Relaxed surfaces of Ga2SeTe (P63mc)

Miller indices refer to the conventional cell with roughly a = 3.9 Å, c = 16.2 Å. A slab's termination, or an adsorbate's site, needn't be the most stable one. Unless it was free, the lattice is the bulk crystal's, which may come from another functional.

A (0001) slab (4 Ga, 2 Se and 2 Te atoms), relaxed in r2SCAN+rVV10 with the first 4 atoms held:
8
Lattice="3.919 0 0 -1.9595 3.3939 0 0 0 27.3607" pbc="T T F"
Ga 1.959 1.131 10.648
Te 0 2.263 11.969
Se 1.959 1.131 15.392
Ga 0 2.263 16.483
Se 0 2.263 7.136
Ga 1.959 1.131 8.22
Ga 0 2.263 18.91
Te 1.959 1.131 20.233

A (11-20) slab (24 Ga, 12 Se and 12 Te atoms), relaxed in r2SCAN+rVV10:
48
Lattice="6.7879 0 0 0 16.524 0 0 0 24.0574" pbc="T T F"
Te 4.71 6.524 6.695
Te 2.077 14.786 6.695
Se 4.514 1.649 7.333
Se 2.274 9.911 7.333
Ga 2.681 5.363 7.563
Ga 4.107 13.625 7.563
Ga 2.653 2.931 7.814
Ga 4.135 11.193 7.814
Ga 5.614 5.368 8.899
Ga 1.173 13.63 8.899
Te 1.068 6.781 9.014
Te 5.72 15.043 9.014
Ga 5.618 2.935 9.061
Ga 1.169 11.197 9.061
Se 1.052 1.778 9.207
Se 5.736 10.04 9.207
Ga 2.207 5.445 11.048
Te 4.514 6.706 10.962
Ga 4.581 13.707 11.048
Te 2.274 14.968 10.962
Se 4.483 1.927 11.083
Ga 2.211 3.003 11.091
Se 2.305 10.189 11.083
Ga 4.577 11.265 11.091
Se 1.089 1.927 12.974
Ga 5.605 3.003 12.967
Ga 5.601 5.445 13.01
Se 5.699 10.189 12.974
Ga 1.183 11.265 12.967
Ga 1.187 13.707 13.01
Te 1.12 6.706 13.095
Te 5.668 14.968 13.095
Se 4.446 1.778 14.851
Se 2.342 10.04 14.851
Ga 2.225 2.935 14.996
Te 4.462 6.781 15.044
Ga 4.563 11.197 14.996
Te 2.326 15.043 15.044
Ga 2.22 5.368 15.159
Ga 4.567 13.63 15.159
Ga 6.047 2.931 16.243
Ga 0.741 11.193 16.243
Ga 6.075 5.363 16.495
Ga 0.713 13.625 16.495
Se 1.12 1.649 16.725
Se 5.668 9.911 16.725
Te 1.316 6.524 17.362
Te 5.471 14.786 17.362

A (10-13) slab (32 Ga, 16 Se and 16 Te atoms), relaxed in r2SCAN+rVV10 with the first 20 atoms held:
64
Lattice="7.8379 0 0 1.9595 19.409 0 0 0 25.8178" pbc="T T F"
Ga 3.919 4.78 11.635
Ga 7.838 4.78 11.635
Ga 3.919 14.188 12.117
Ga 7.838 14.188 12.117
Te 3.919 18.566 12.157
Te 7.838 18.566 12.157
Se 1.959 12.666 12.508
Se 5.878 12.666 12.508
Te 1.959 8.565 12.638
Te 5.878 8.565 12.638
Ga 3.919 6.847 12.909
Ga 7.838 6.847 12.909
Se 3.919 2.665 12.989
Se 7.838 2.665 12.989
Ga 3.919 16.255 13.39
Ga 7.838 16.255 13.39
Ga 1.959 3 14.525
Ga 5.878 3 14.525
Te 1.959 16.786 15.046
Te 5.878 16.786 15.046
Ga 1.162 8.832 7.01
Se 3.931 6.195 7.373
Se 7.887 6.357 7.41
Ga 4.334 17.722 7.89
Ga 7.418 17.722 7.887
Te 1.958 19.141 8.225
Te 3.917 0.503 8.579
Ga 2.057 6.428 8.831
Ga 5.85 6.517 8.778
Te 3.905 10.254 9.249
Te 7.851 10.225 9.309
Ga 5.878 15.978 9.274
Se 3.977 14.258 9.612
Se 7.78 14.263 9.611
Ga 1.96 15.593 9.912
Ga 2.019 8.702 10.02
Ga 5.843 8.719 9.964
Se 1.956 4.376 10.188
Se 5.889 4.429 10.167
Ga 5.878 18.14 10.511
Ga 1.96 17.927 10.558
Ga 1.959 12.448 14.954
Ga 5.878 12.447 14.95
Se 3.918 11.02 15.4
Se 7.838 11.02 15.402
Te 3.961 6.729 15.592
Te 7.862 6.752 15.581
Se 1.79 0.832 15.686
Se 5.902 0.83 15.731
Ga 1.978 5.014 15.942
Ga 5.936 4.996 15.9
Ga 1.959 14.432 16.325
Ga 5.878 14.43 16.322
Ga 3.822 1.56 16.597
Ga 7.633 1.464 17.84
Ga 3.918 11.611 17.856
Ga 7.838 11.612 17.857
Te 3.919 14.344 18.049
Te 7.837 14.345 18.049
Ga 3.938 3.48 18.073
Te 6.316 4.308 18.449
Te 1.949 4.898 18.605
Se 1.959 10.707 18.843
Se 5.878 10.71 18.843

A (10-13) slab (32 Ga, 16 Se and 16 Te atoms), relaxed in r2SCAN+rVV10 with the first 20 atoms held:
64
Lattice="7.8379 0 0 1.9595 19.409 0 0 0 25.8178" pbc="T T F"
Ga 3.919 4.78 11.635
Ga 7.838 4.78 11.635
Ga 3.919 14.188 12.117
Ga 7.838 14.188 12.117
Te 3.919 18.566 12.157
Te 7.838 18.566 12.157
Se 1.959 12.666 12.508
Se 5.878 12.666 12.508
Te 1.959 8.565 12.638
Te 5.878 8.565 12.638
Ga 3.919 6.847 12.909
Ga 7.838 6.847 12.909
Se 3.919 2.665 12.989
Se 7.838 2.665 12.989
Ga 3.919 16.255 13.39
Ga 7.838 16.255 13.39
Ga 1.959 3 14.525
Ga 5.878 3 14.525
Te 1.959 16.786 15.046
Te 5.878 16.786 15.046
Ga 1.153 8.813 7.017
Se 3.932 6.177 7.371
Se 7.888 6.343 7.408
Ga 4.335 17.725 7.894
Ga 7.415 17.725 7.892
Te 1.956 19.145 8.227
Te 3.916 0.505 8.578
Ga 2.059 6.418 8.831
Ga 5.848 6.508 8.779
Te 3.903 10.246 9.245
Te 7.848 10.214 9.307
Ga 5.877 15.979 9.274
Se 3.977 14.258 9.612
Se 7.779 14.263 9.612
Ga 1.959 15.593 9.91
Ga 2.019 8.689 10.017
Ga 5.839 8.704 9.959
Se 1.956 4.367 10.191
Se 5.889 4.419 10.17
Ga 5.878 18.14 10.511
Ga 1.96 17.927 10.557
Ga 1.959 12.451 14.954
Ga 5.878 12.45 14.95
Se 3.918 11.023 15.406
Se 7.838 11.023 15.408
Te 3.947 6.728 15.593
Te 7.856 6.752 15.582
Se 1.806 0.828 15.687
Se 5.936 0.838 15.744
Ga 1.965 5.01 15.938
Ga 5.924 5.001 15.902
Ga 1.959 14.435 16.326
Ga 5.878 14.433 16.324
Ga 3.844 1.552 16.585
Ga 7.678 1.576 17.848
Ga 3.918 11.615 17.857
Ga 7.838 11.616 17.858
Ga 3.92 3.471 18.059
Te 3.919 14.348 18.051
Te 7.837 14.349 18.051
Te 6.257 4.375 18.473
Te 1.886 4.821 18.595
Se 1.959 10.715 18.85
Se 5.878 10.718 18.85

A (10-17) slab (24 Ga, 12 Se and 12 Te atoms), relaxed in r2SCAN+rVV10 with the first 24 atoms held:
48
Lattice="3.919 0 0 1.9595 28.9389 0 0 0 28.2449" pbc="T T F"
Se 3.919 7.625 11.329
Ga 3.919 24.111 11.255
Ga 1.959 28.283 11.31
Te 3.919 15.961 11.425
Ga 1.959 7.319 12.87
Ga 3.919 11.492 12.925
Se 3.919 19.773 12.944
Te 3.919 28.108 13.04
Ga 1.959 21.324 13.193
Ga 3.919 25.497 13.248
Se 1.959 4.839 13.267
Te 1.959 13.174 13.363
Ga 3.919 4.533 14.808
Ga 1.959 8.706 14.863
Se 1.959 16.987 14.882
Te 1.959 25.322 14.978
Ga 3.919 18.538 15.131
Se 3.919 2.053 15.205
Ga 1.959 22.711 15.186
Te 3.919 10.388 15.301
Ga 1.959 1.747 16.746
Ga 3.919 5.919 16.801
Se 3.919 14.2 16.82
Te 3.919 22.536 16.916
Se 1.959 27.577 6.941
Ga 1.959 0.135 7.289
Se 3.919 13.299 7.815
Ga 1.959 12.755 9.041
Se 3.919 25.263 9.106
Ga 1.959 26.825 9.303
Se 1.959 10.326 9.5
Ga 1.959 0.986 9.558
Te 3.919 2.095 10.877
Ga 3.919 10.076 10.984
Ga 1.959 14.405 11.026
Se 1.959 22.569 11.028
Se 3.919 28.21 16.705
Ga 1.959 15.559 16.905
Ga 3.919 19.872 17.162
Te 1.959 7.587 17.266
Ga 1.959 27.904 18.214
Ga 1.959 3.029 18.851
Te 1.959 19.498 18.86
Te 3.919 4.754 19.212
Ga 1.959 16.848 19.177
Ga 3.919 0.842 19.754
Te 3.919 16.143 20.625
Te 1.959 1.706 21.267
